Relaxed surfaces of Hf4Ru7As6 (Im-3m)

Miller indices refer to the conventional cell with roughly a = 8.2 Å. A slab's termination, or an adsorbate's site, needn't be the most stable one. Unless it was free, the lattice is the bulk crystal's, which may come from another functional.

A (111) slab (30 As, 20 Hf and 35 Ru atoms), relaxed in r2SCAN with the first 31 atoms held:
85
Lattice="11.4599 0 0 5.73 9.9246 0 0 0 25.8244" pbc="T T F"
Ru 0 0 11.307
As 5.73 1.233 12.178
As 3.933 4.346 12.178
As 7.527 4.346 12.178
Hf 2.865 1.654 12.476
Hf 8.595 1.654 12.476
Ru 10.027 4.135 12.476
Ru 12.892 4.135 12.476
Hf 5.73 6.616 12.476
Ru 8.595 6.616 12.476
Hf 11.46 6.616 12.476
Ru 14.325 6.616 12.476
Ru 10.027 9.098 12.476
Ru 12.892 9.098 12.476
As 11.46 2.075 12.774
As 7.527 8.887 12.774
As 15.393 8.887 12.774
Ru 5.73 3.308 13.646
As 11.46 4.541 14.518
As 9.663 7.654 14.518
As 13.257 7.654 14.518
Hf 0 0 14.815
Ru 2.865 0 14.815
Hf 5.73 0 14.815
Ru 8.595 0 14.815
Ru 1.432 2.481 14.815
Ru 10.027 2.481 14.815
Hf 2.865 4.962 14.815
Hf 8.595 4.962 14.815
Ru 4.297 7.443 14.815
Ru 7.162 7.443 14.815
As 11.46 4.459 7.306
As 9.591 7.695 7.306
As 13.329 7.695 7.306
As 3.892 2.247 7.829
As 7.568 2.247 7.829
As 5.73 5.43 7.829
Ru 10.077 2.47 7.896
Ru 12.843 2.47 7.896
Ru 7.178 7.492 7.896
Ru 15.742 7.492 7.896
Ru 8.561 9.887 7.896
Ru 14.359 9.887 7.896
Hf 8.695 5.02 8.033
Hf 14.225 5.02 8.033
Hf 11.46 9.809 8.033
Hf 0 0 8.074
Ru 11.46 6.616 9.051
As 1.836 1.06 9.901
As 9.624 1.06 9.901
Hf 5.73 3.308 9.86
As 5.73 7.804 9.901
Hf 11.46 3.481 9.982
Hf 8.745 8.184 9.982
Hf 14.175 8.184 9.982
Ru 4.294 0.848 10.116
Ru 7.166 0.848 10.116
Ru 2.881 3.294 10.116
Ru 8.579 3.294 10.116
Ru 4.318 5.782 10.116
Ru 7.142 5.782 10.116
As 9.678 5.588 10.492
As 13.242 5.588 10.492
As 11.46 8.674 10.492
As 3.894 2.248 15.048
As 7.566 2.248 15.048
As 5.73 5.428 15.048
Ru 11.46 6.616 15.924
Hf 5.73 3.308 16.882
Ru 4.37 0.83 17.036
Ru 7.09 0.83 17.036
Hf 11.46 3.289 16.966
Ru 2.904 3.37 17.036
Ru 8.556 3.37 17.036
Ru 4.264 5.725 17.036
Ru 7.196 5.725 17.036
Hf 8.578 8.28 16.966
Hf 14.342 8.28 16.966
As 1.918 1.107 17.071
As 9.542 1.107 17.071
As 5.73 7.71 17.071
As 9.597 5.541 17.556
As 13.322 5.541 17.556
As 11.46 8.767 17.556
Ru 0 0 17.76

A (211) slab (24 As, 16 Hf and 28 Ru atoms), relaxed in r2SCAN:
68
Lattice="7.0177 0 0 0 11.4599 0 0 0 28.2328" pbc="T T F"
As 6.017 11.383 7.795
Hf 5.824 2.685 7.851
As 1.409 3.858 7.88
As 1.426 7.678 7.946
Ru 1.144 1.426 8.499
Ru 1.15 10.091 8.535
Ru 3.43 2.892 9.034
Hf 3.019 5.767 9.215
Ru 3.34 8.593 9.191
Hf 3.448 11.456 9.265
Ru 0.16 5.702 9.373
As 5.451 7.503 9.897
Ru 5.805 1.411 9.984
Ru 5.795 10.034 9.964
As 5.423 4.077 10.108
As 0.819 0.015 10.506
Hf 0.999 3.129 10.602
Hf 1.013 8.357 10.607
As 3.751 1.846 11.416
As 1.449 5.74 11.389
As 3.759 9.603 11.441
Ru 3.467 4.289 11.593
Ru 3.517 7.157 11.606
Hf 5.844 5.781 12.347
Ru 5.84 2.865 12.4
Ru 5.835 8.589 12.422
Ru 2.399 0.001 12.491
Hf 5.664 11.415 12.46
Ru 1.146 4.273 13.331
Ru 1.168 7.18 13.343
As 0.859 1.789 13.464
As 0.883 9.662 13.48
As 3.233 5.722 13.667
Hf 3.485 2.842 14.104
Hf 3.533 8.572 14.128
As 3.785 11.452 14.565
As 6.135 3.932 14.753
As 6.159 7.518 14.769
Ru 5.85 1.45 14.89
Ru 5.872 10.003 14.901
Ru 4.619 5.731 15.741
Ru 1.183 2.859 15.81
Hf 1.354 5.685 15.773
Ru 1.178 8.595 15.832
Hf 1.174 0.051 15.885
Ru 3.501 1.427 16.627
Ru 3.551 10.019 16.64
As 5.568 0.01 16.844
As 3.259 3.873 16.792
As 3.267 7.576 16.816
Hf 6.005 2.627 17.626
Hf 6.018 8.859 17.631
As 6.199 5.745 17.727
As 1.595 9.807 18.124
Ru 1.212 7.141 18.249
As 1.567 1.773 18.336
Ru 1.222 4.304 18.269
Ru 6.857 11.432 18.859
Hf 3.999 0.037 19.018
Ru 3.678 2.863 19.042
Hf 3.569 5.726 18.968
Ru 3.588 8.622 19.199
Ru 5.868 4.361 19.698
Ru 5.874 7.155 19.734
As 5.592 1.948 20.287
As 1.001 5.653 20.437
Hf 1.194 8.415 20.382
As 5.608 9.588 20.353

A (110) slab (12 As, 8 Hf and 14 Ru atoms), relaxed in r2SCAN with the first 15 atoms held:
34
Lattice="7.0177 0 0 -2.3392 6.6164 0 0 0 25.0274" pbc="T T F"
Ru 3.509 0 10.365
Hf 1.17 1.654 10.365
Ru -1.17 3.308 10.365
Hf 3.509 4.962 10.365
As 3.807 2.271 11.433
As 0.872 4.346 11.433
Ru 5.848 0.827 11.797
Ru -1.17 5.789 11.797
Hf 3.509 0 13.23
As 0.872 1.233 13.23
Hf -1.17 3.308 13.23
Ru 2.339 3.308 13.23
As 3.807 5.383 13.23
Ru 5.848 0.827 14.662
Ru -1.17 5.789 14.662
As 1.394 1.971 7.422
As 3.285 4.645 7.422
Hf 3.509 0 7.778
Hf -1.17 3.308 7.778
Ru 0 0 7.929
Ru 3.491 2.494 8.835
Ru 1.188 4.122 8.835
As 5.531 1.051 9.362
As -0.853 5.565 9.362
As 3.774 2.294 14.957
As 0.904 4.323 14.957
Ru 3.509 0 16.005
Ru -1.17 3.308 16.005
Hf 1.065 1.506 16.285
Hf 3.614 5.11 16.285
Ru 3.361 2.586 17.247
Ru 1.317 4.031 17.247
As 5.482 1.086 17.275
As -0.804 5.531 17.275

A (321) slab (30 As, 20 Hf and 35 Ru atoms), relaxed in r2SCAN with the first 37 atoms held:
85
Lattice="7.0177 0 0 -2.3392 17.5053 0 0 0 27.0394" pbc="T T F"
Ru 1.17 12.816 11.29
Ru -1.17 17.193 11.29
As 3.211 8.042 11.428
As 1.467 2.182 11.556
Hf 5.848 6.877 11.831
Hf 1.17 15.63 11.831
As 3.211 11.572 12.107
As 1.467 5.712 12.235
Ru 3.509 0.938 12.373
Ru 3.509 14.067 12.373
As -0.872 9.611 12.786
Ru 0 3.751 12.914
Hf 3.509 3.751 12.914
Ru 1.17 8.127 12.914
Hf -1.17 12.504 12.914
Ru 3.509 16.88 12.914
As -1.467 15.397 13.042
Ru 3.509 6.564 13.456
Ru 1.17 10.941 13.456
As 5.55 1.79 13.594
As 1.467 13.436 13.721
Hf 1.17 0.625 13.997
Hf 3.509 9.378 13.997
As 5.55 5.32 14.273
As 1.467 16.965 14.401
Ru 5.848 7.815 14.539
Ru 3.509 12.191 14.539
As 1.467 3.359 14.952
Ru 3.509 1.876 15.08
Hf 1.17 6.252 15.08
Ru -1.17 10.628 15.08
Ru 0 15.005 15.08
Hf 3.509 15.005 15.08
As 0.872 9.145 15.208
Ru 5.848 0.313 15.621
Ru 3.509 4.689 15.621
As -1.467 13.044 15.759
As 6.175 0.719 7.656
Hf 3.644 1.926 7.91
As 3.728 4.732 8.358
Ru 5.923 3.085 8.72
Hf -1.39 16.405 8.798
Ru 2.485 16.431 8.949
Ru 1.139 1.597 9.038
As 0.964 14.441 9.197
Ru 5.894 5.857 9.326
As -0.897 8.318 9.388
Hf 1.217 4.407 9.641
Hf 3.462 13.295 9.895
As 3.141 0.293 9.956
As -0.934 11.925 10.025
Ru 3.521 2.848 10.227
Ru 1.088 7.18 10.292
Hf 5.76 1.083 10.519
Ru -1.142 14.352 10.674
As 3.842 15.846 10.729
Ru 3.513 5.595 10.775
As 5.566 4.085 10.927
Hf 0.917 9.947 10.856
Ru 4.759 10.008 10.982
As 3.802 7.175 16.101
Hf 1.266 11.656 16.319
Hf 5.801 3.105 16.362
As -1.434 16.579 16.368
As 3.875 10.59 16.561
Ru 1.172 1.574 16.656
Ru 5.925 5.971 16.659
As 1.468 14.628 17.015
Ru 1.107 4.426 17.084
Ru 2.175 8.86 17.141
Hf -0.846 8.723 17.171
Ru 3.488 13.141 17.242
Hf 3.648 0.301 17.407
As 3.171 3.015 17.499
Ru 3.517 15.919 17.704
As 0.885 6.692 17.94
Ru -1.178 11.494 17.881
As 6.243 0.942 18.175
Hf -1.198 14.382 18.269
Ru -0.938 17.039 18.629
Ru 1.15 12.826 18.729
As 0.827 10.347 18.843
Hf 3.446 11.423 19.063
Ru 1.074 15.588 19.099
As 3.279 14.163 19.655

A (110) slab (24 As, 16 Hf and 28 Ru atoms), relaxed in r2SCAN:
68
Lattice="7.0177 0 0 -2.3392 13.2328 0 0 0 26.4599" pbc="T T F"
As -0.805 11.192 7.336
As 5.512 2.067 7.502
Hf 1.25 13.229 7.8
Hf 3.652 10.177 7.853
Ru 4.543 13.102 7.911
Ru 1.148 10.691 8.888
Ru 3.598 2.463 9.016
Ru -1.089 9.225 8.957
As 1.464 1.255 9.129
Ru 5.772 4.031 9.06
As 0.84 5.529 9.133
As 3.969 7.569 9.063
As 3.079 12.177 9.451
Hf 1.357 8.064 10.042
Hf -1.275 11.748 10.104
Hf 5.892 1.637 10.244
Hf 3.477 5.03 10.232
Ru 1.165 3.355 10.411
Ru -1.129 6.633 10.381
Ru 3.518 9.844 10.392
Ru 1.068 13.221 10.384
As -1.428 8.899 11.382
As 1.395 10.859 11.43
As 3.188 2.262 11.485
As 6.126 4.389 11.455
Ru 1.144 0.837 11.808
Ru 1.17 5.805 11.795
Ru 3.527 7.439 11.792
Ru 3.452 12.344 11.823
As 6.083 1.19 13.23
Hf 1.011 3.296 13.23
Ru 4.707 3.292 13.23
As 3.216 5.338 13.23
Hf -1.122 6.742 13.23
As 1.478 7.909 13.23
Ru -0.092 9.914 13.23
Hf 3.661 9.897 13.23
As -1.5 11.996 13.23
Hf 1.081 13.084 13.23
Ru 3.452 12.344 14.637
Ru 1.144 0.837 14.651
Ru 1.17 5.805 14.665
Ru 3.527 7.439 14.668
As 3.188 2.262 14.975
As 6.126 4.389 15.005
As 1.395 10.859 15.03
As -1.428 8.899 15.078
Ru 1.165 3.355 16.049
Ru -1.129 6.633 16.079
Ru 3.518 9.844 16.068
Ru 1.068 13.221 16.075
Hf 5.892 1.637 16.216
Hf 3.477 5.03 16.228
Hf 1.357 8.064 16.417
Hf -1.275 11.748 16.356
As 3.079 12.177 17.009
As 1.464 1.255 17.331
As 0.84 5.529 17.327
Ru 3.598 2.463 17.444
Ru 5.772 4.031 17.4
As 3.969 7.569 17.397
Ru -1.089 9.225 17.503
Ru 1.148 10.691 17.572
Ru 4.543 13.102 18.549
Hf 3.652 10.177 18.607
Hf 1.25 13.229 18.66
As 5.512 2.067 18.958
As -0.805 11.192 19.124
